Relaxed structures: CdGa4P4Se

Shear strain was applied to CdGa4P4Se between [1-100] and [11-20]. The strain is the decrease of the right angle between them, in hundredths of a radian. Indices refer to the conventional cell of the ordered crystal (R3m). Only the atoms relaxed in the strained cells.

CdGa4P4Se (R3m), relaxed in HSE06:
{"group": "R3m", "cell": {"a": 3.916, "c": 49.211}, "sites": [["Cd", "3a", 0, 0, 0.9944], ["Ga", "3a", 0, 0, 0.1977], ["Ga", "3a", 0, 0, 0.4038], ["Ga", "3a", 0, 0, 0.5948], ["Ga", "3a", 0, 0, 0.8006], ["P", "3a", 0, 0, 0.1494], ["P", "3a", 0, 0, 0.5464], ["P", "3a", 0, 0, 0.7522], ["P", "3a", 0, 0, 0.9436], ["Se", "3a", 0, 0, 0.3546]]}

CdGa4P4Se (R3m), +1.8% shear strain between [1-100] and [11-20], relaxed in HSE06:
10
Lattice="3.374 -1.9277 0 -0.0352 -3.9163 0 -1.1129 1.948 -16.4038" pbc="T T T"
Se 1.113 -1.941 -15.359
Ga 1.113 -1.959 -12.937
P 0 -0.001 -12.195
Ga 0 -0.006 -9.813
P 2.226 -3.892 -9.054
Ga 2.226 -3.899 -6.673
P 1.113 -1.94 -5.917
Ga 1.113 -1.945 -3.535
P 0 0.013 -2.775
Cd 0 -0.013 -0.276

CdGa4P4Se (R3m), +1.8% shear strain between [1-100] and [11-20], relaxed in PBEsol:
10
Lattice="3.3554 -1.917 0 -0.0351 -3.8948 0 -1.1068 1.9373 -16.3081" pbc="T T T"
Se 1.106 -1.929 -15.281
Ga 1.107 -1.95 -12.865
P 0 -0.001 -12.125
Ga 0 -0.007 -9.755
P 2.214 -3.871 -8.999
Ga 2.214 -3.878 -6.631
P 1.107 -1.93 -5.878
Ga 1.107 -1.935 -3.509
P 0 0.013 -2.753
Cd 0 -0.011 -0.279

CdGa4P4Se (R3m), +1.8% shear strain between [1-100] and [11-20], relaxed in r2SCAN:
10
Lattice="3.3649 -1.9224 0 -0.0352 -3.9057 0 -1.1099 1.9427 -16.3845" pbc="T T T"
Se 1.109 -1.936 -15.334
Ga 1.11 -1.954 -12.917
P 0 -0.001 -12.176
Ga 0 -0.006 -9.8
P 2.22 -3.882 -9.041
Ga 2.22 -3.888 -6.667
P 1.11 -1.935 -5.91
Ga 1.11 -1.939 -3.536
P 0 0.014 -2.776
Cd -0.001 -0.014 -0.284

CdGa4P4Se (R3m), +1.8% shear strain between [1-100] and [11-20], relaxed in r2SCAN+D3(BJ)-ATM:
10
Lattice="3.3522 -1.9152 0 -0.035 -3.891 0 -1.1057 1.9354 -16.3308" pbc="T T T"
Se 1.105 -1.929 -15.283
Ga 1.106 -1.948 -12.873
P 0 -0.001 -12.135
Ga 0 -0.007 -9.767
P 2.211 -3.867 -9.011
Ga 2.211 -3.873 -6.646
P 1.106 -1.927 -5.892
Ga 1.106 -1.931 -3.525
P 0 0.014 -2.768
Cd 0 -0.014 -0.285

CdGa4P4Se (R3m), +3.6% shear strain between [1-100] and [11-20], relaxed in HSE06:
10
Lattice="3.3564 -1.8971 0 -0.0705 -3.9163 0 -1.0953 1.9378 -16.4038" pbc="T T T"
Se 1.095 -1.925 -15.359
Ga 1.097 -1.96 -12.937
P 0.001 -0.001 -12.195
Ga 0.001 -0.013 -9.813
P 2.191 -3.868 -9.054
Ga 2.191 -3.881 -6.673
P 1.095 -1.923 -5.916
Ga 1.095 -1.932 -3.535
P -0.001 0.026 -2.775
Cd 0 -0.026 -0.276

CdGa4P4Se (R3m), +3.6% shear strain between [1-100] and [11-20], relaxed in PBEsol:
10
Lattice="3.3379 -1.8867 0 -0.0701 -3.8948 0 -1.0893 1.9271 -16.3081" pbc="T T T"
Se 1.088 -1.91 -15.281
Ga 1.091 -1.952 -12.865
P 0.001 -0.003 -12.125
Ga 0.001 -0.014 -9.755
P 2.179 -3.847 -8.999
Ga 2.179 -3.861 -6.631
P 1.089 -1.912 -5.877
Ga 1.089 -1.922 -3.509
P -0.001 0.027 -2.753
Cd -0.001 -0.023 -0.279

CdGa4P4Se (R3m), +3.6% shear strain between [1-100] and [11-20], relaxed in r2SCAN:
10
Lattice="3.3473 -1.892 0 -0.0703 -3.9057 0 -1.0923 1.9326 -16.3845" pbc="T T T"
Se 1.091 -1.92 -15.335
Ga 1.094 -1.955 -12.917
P 0.001 -0.002 -12.176
Ga 0.001 -0.013 -9.8
P 2.185 -3.858 -9.041
Ga 2.185 -3.871 -6.667
P 1.092 -1.918 -5.91
Ga 1.093 -1.925 -3.536
P 0 0.027 -2.776
Cd -0.001 -0.027 -0.284

CdGa4P4Se (R3m), +3.6% shear strain between [1-100] and [11-20], relaxed in r2SCAN+D3(BJ)-ATM:
10
Lattice="3.3347 -1.8848 0 -0.07 -3.891 0 -1.0882 1.9253 -16.3308" pbc="T T T"
Se 1.087 -1.913 -15.283
Ga 1.09 -1.95 -12.873
P 0.001 -0.003 -12.135
Ga 0.001 -0.013 -9.767
P 2.177 -3.843 -9.011
Ga 2.177 -3.856 -6.646
P 1.088 -1.909 -5.892
Ga 1.088 -1.917 -3.525
P -0.001 0.029 -2.768
Cd -0.001 -0.028 -0.285

CdGa4P4Se (R3m), +5.4% shear strain between [1-100] and [11-20], relaxed in HSE06:
10
Lattice="3.3388 -1.8666 0 -0.1057 -3.9163 0 -1.0777 1.9277 -16.4038" pbc="T T T"
Se 1.075 -1.908 -15.36
Ga 1.081 -1.961 -12.938
P 0.002 -0.002 -12.195
Ga 0.002 -0.019 -9.813
P 2.156 -3.843 -9.054
Ga 2.156 -3.864 -6.673
P 1.077 -1.905 -5.916
Ga 1.077 -1.919 -3.535
P -0.002 0.039 -2.774
Cd -0.001 -0.039 -0.276

CdGa4P4Se (R3m), +5.4% shear strain between [1-100] and [11-20], relaxed in PBEsol:
10
Lattice="3.3204 -1.8563 0 -0.1052 -3.8948 0 -1.0717 1.917 -16.3081" pbc="T T T"
Se 1.068 -1.891 -15.281
Ga 1.076 -1.954 -12.865
P 0.003 -0.004 -12.125
Ga 0.002 -0.022 -9.756
P 2.144 -3.823 -8.999
Ga 2.144 -3.845 -6.632
P 1.071 -1.895 -5.877
Ga 1.071 -1.909 -3.509
P -0.002 0.04 -2.752
Cd -0.003 -0.034 -0.279

CdGa4P4Se (R3m), +5.4% shear strain between [1-100] and [11-20], relaxed in r2SCAN:
10
Lattice="3.3297 -1.8615 0 -0.1055 -3.9057 0 -1.0748 1.9224 -16.3845" pbc="T T T"
Se 1.072 -1.904 -15.334
Ga 1.078 -1.957 -12.917
P 0.002 -0.003 -12.176
Ga 0.002 -0.019 -9.8
P 2.15 -3.833 -9.041
Ga 2.15 -3.853 -6.667
P 1.074 -1.899 -5.91
Ga 1.074 -1.911 -3.536
P -0.002 0.041 -2.775
Cd -0.002 -0.041 -0.284

CdGa4P4Se (R3m), +5.4% shear strain between [1-100] and [11-20], relaxed in r2SCAN+D3(BJ)-ATM:
10
Lattice="3.3171 -1.8545 0 -0.1051 -3.891 0 -1.0707 1.9152 -16.3308" pbc="T T T"
Se 1.068 -1.897 -15.283
Ga 1.074 -1.952 -12.873
P 0.002 -0.004 -12.135
Ga 0.002 -0.02 -9.767
P 2.142 -3.818 -9.011
Ga 2.142 -3.838 -6.646
P 1.07 -1.891 -5.891
Ga 1.07 -1.903 -3.525
P -0.002 0.043 -2.767
Cd -0.002 -0.042 -0.285
